Relaxed structures from a DFT study of one Na atom on free-standing monolayer 1H-WS2 with two S vacancies, one in each face and as close as they can be

They can include metastable forms and reference structures, such as a clean host or a free molecule. Learned potentials proposed many of the starting structures, and made any amorphous part.

A slab (NaS52W27, net moment 1 μB), relaxed in r2SCAN+rVV10:
80
Lattice="14.2655 8.2362 0 -14.2655 8.2362 0 0 0 17" pbc="T T F"
S -4.747 2.74 5.934
S 4.744 2.74 5.935
S -0.001 5.449 5.946
S -9.525 5.503 5.929
S -6.34 5.495 5.933
S -3.162 5.463 5.933
S 3.159 5.462 5.933
S 6.338 5.494 5.933
S 9.524 5.504 5.93
S -11.174 8.241 5.921
S -7.944 8.242 5.931
S -4.751 8.239 5.935
S -1.585 8.236 5.932
S 1.582 8.236 5.932
S 4.748 8.238 5.935
S 7.942 8.242 5.931
S 11.172 8.243 5.922
S -6.338 10.986 5.931
S -3.15 11.014 5.929
S -0.001 11.011 5.931
S 3.148 11.014 5.929
S 6.335 10.985 5.931
S -1.521 13.84 5.932
S 1.52 13.838 5.931
S -1.554 2.623 5.955
S 1.55 2.621 5.956
W -3.161 3.626 7.497
W -0.002 3.586 7.492
W 3.157 3.625 7.497
W -6.341 3.66 7.493
W 6.338 3.66 7.493
W -11.119 6.434 7.492
W -7.935 6.412 7.492
W -4.747 6.4 7.495
W -1.59 6.395 7.493
W 1.588 6.395 7.493
W 4.745 6.399 7.495
W 7.933 6.412 7.492
W 11.117 6.436 7.492
W -12.781 8.988 7.499
W 12.779 8.993 7.499
W -9.539 9.15 7.494
W -6.347 9.152 7.492
W -3.164 9.171 7.491
W -0.001 9.165 7.49
W 3.161 9.17 7.491
W 6.344 9.152 7.492
W 9.537 9.15 7.494
W -4.746 11.91 7.49
W 1.562 11.949 7.489
W 4.744 11.91 7.49
W -1.564 11.95 7.489
W 0.002 14.88 7.489
S -1.566 2.621 9.043
S 1.562 2.619 9.043
S -0.002 5.467 9.038
S -1.585 8.243 9.049
S 1.582 8.243 9.049
S -0.001 11.012 9.047
S -1.52 13.838 9.047
S 1.519 13.836 9.048
S -9.526 5.501 9.053
S -6.344 5.494 9.053
S -3.163 5.467 9.057
S 3.16 5.466 9.057
S 6.341 5.494 9.053
S 9.524 5.502 9.052
S -11.166 8.235 9.067
S -7.942 8.241 9.054
S -4.751 8.243 9.05
S 4.748 8.242 9.05
S 7.94 8.241 9.054
S 11.164 8.237 9.066
S -9.514 10.975 9.054
S -6.335 10.986 9.051
S -3.149 11.016 9.05
S 3.147 11.015 9.05
S 6.333 10.985 9.051
S 9.511 10.975 9.054
Na -0.003 3.618 11.079

A slab (NaS52W27, net moment 1 μB), relaxed in r2SCAN+rVV10:
80
Lattice="14.2655 8.2362 0 -14.2655 8.2362 0 0 0 17" pbc="T T F"
S 1.522 2.643 5.916
S -4.745 2.741 5.92
S -1.546 2.683 5.905
S 4.728 2.732 5.913
S -6.351 5.496 5.912
S -3.166 5.478 5.912
S 0.001 5.478 5.912
S 3.158 5.46 5.912
S 6.347 5.487 5.915
S -11.237 8.241 5.915
S -7.971 8.241 5.911
S -4.765 8.241 5.915
S -1.587 8.236 5.912
S 1.588 8.233 5.911
S 4.762 8.231 5.915
S 7.965 8.237 5.914
S 11.231 8.257 5.934
S -6.343 10.984 5.913
S -3.155 11.003 5.911
S 0 10.99 5.91
S 3.157 10.994 5.908
S 6.337 10.981 5.912
S -4.716 13.742 5.919
S 4.728 13.737 5.911
S -1.507 13.802 5.919
S 1.531 13.787 5.901
W 1.366 0.813 7.473
W -1.381 0.91 7.477
W -3.152 3.646 7.472
W -0.007 3.639 7.477
W 3.139 3.619 7.473
W -6.349 3.666 7.474
W 6.329 3.653 7.472
W -7.95 6.411 7.472
W -4.757 6.404 7.473
W -1.583 6.4 7.474
W 1.584 6.396 7.473
W 4.75 6.392 7.473
W 7.947 6.406 7.474
W -9.575 9.146 7.471
W 6.357 9.147 7.474
W -6.364 9.15 7.472
W -3.171 9.163 7.472
W 0.002 9.154 7.471
W 3.171 9.157 7.471
W 9.559 9.15 7.472
W -4.745 11.905 7.473
W -1.561 11.924 7.472
W 1.57 11.919 7.47
W 4.742 11.903 7.471
W 3.119 14.65 7.47
W -3.104 14.657 7.476
W 0.055 14.789 7.471
S 1.529 2.64 9.032
S -4.755 2.748 9.022
S -1.539 2.687 9.045
S 4.73 2.731 9.031
S -6.354 5.501 9.032
S -3.166 5.482 9.035
S 0.003 5.484 9.036
S 3.159 5.46 9.033
S 6.345 5.486 9.031
S -11.235 8.238 9.028
S -7.971 8.241 9.031
S -4.765 8.243 9.03
S -1.587 8.239 9.032
S 1.588 8.235 9.032
S 4.76 8.23 9.03
S 7.96 8.235 9.034
S 11.231 8.247 9.02
S -6.345 10.982 9.031
S -3.154 11.002 9.034
S 0.002 10.989 9.032
S 3.156 10.995 9.033
S 6.331 10.982 9.032
S -4.72 13.738 9.029
S 4.726 13.737 9.031
S -1.501 13.798 9.027
S 1.532 13.786 9.04
Na 11.061 10.045 11.099

A slab (NaS52W27, net moment 1 μB), relaxed in r2SCAN+rVV10:
80
Lattice="14.2655 8.2362 0 -14.2655 8.2362 0 0 0 17" pbc="T T F"
S -1.56 2.715 6.286
S 1.522 2.659 6.31
S -4.747 2.766 6.307
S 4.73 2.754 6.315
S -9.523 5.518 6.305
S -6.345 5.519 6.309
S -3.169 5.504 6.306
S -0.003 5.499 6.306
S 3.156 5.477 6.312
S 6.344 5.51 6.313
S 9.544 5.534 6.313
S 4.759 8.249 6.313
S -11.219 8.258 6.308
S -7.963 8.266 6.311
S -4.761 8.269 6.313
S -1.588 8.262 6.309
S 1.586 8.253 6.31
S 7.958 8.263 6.309
S 11.203 8.283 6.307
S -6.341 11.011 6.313
S -3.15 11.033 6.31
S 0.001 11.015 6.308
S 3.161 11.012 6.306
S 6.341 11.001 6.309
S -1.509 13.835 6.308
S 1.552 13.801 6.286
W -1.419 0.932 7.844
W 0.082 14.817 7.845
W 1.382 0.814 7.863
W 3.136 3.636 7.872
W -6.338 3.684 7.869
W -3.159 3.666 7.866
W -0.018 3.651 7.863
W 6.33 3.678 7.873
W -11.13 6.43 7.863
W -7.941 6.433 7.869
W -4.754 6.43 7.87
W -1.587 6.423 7.868
W 1.58 6.413 7.87
W 4.748 6.412 7.872
W 7.944 6.434 7.87
W 11.155 6.465 7.861
W -9.567 9.168 7.872
W -6.358 9.177 7.872
W -3.167 9.192 7.87
W 0.001 9.177 7.869
W 3.17 9.176 7.87
W 6.355 9.169 7.87
W 9.555 9.182 7.867
W -4.741 11.935 7.87
W 1.576 11.94 7.866
W 4.749 11.922 7.868
W -1.556 11.957 7.868
S -1.555 2.703 9.431
S 1.513 2.656 9.425
S -4.746 2.767 9.427
S 4.731 2.755 9.431
S -9.527 5.519 9.428
S -6.345 5.518 9.429
S -3.167 5.501 9.43
S -0.005 5.496 9.427
S 3.154 5.479 9.431
S 6.346 5.512 9.43
S 9.549 5.537 9.422
S -11.226 8.252 9.426
S -7.962 8.263 9.431
S -4.76 8.268 9.428
S -1.587 8.261 9.429
S 1.586 8.253 9.429
S 4.759 8.251 9.428
S 7.96 8.264 9.429
S 11.22 8.288 9.413
S -6.339 11.011 9.43
S -3.149 11.034 9.43
S 0.003 11.015 9.428
S 3.16 11.014 9.43
S 6.34 11.003 9.429
S -1.497 13.848 9.413
S 1.545 13.811 9.432
Na 14.158 8.204 10.714
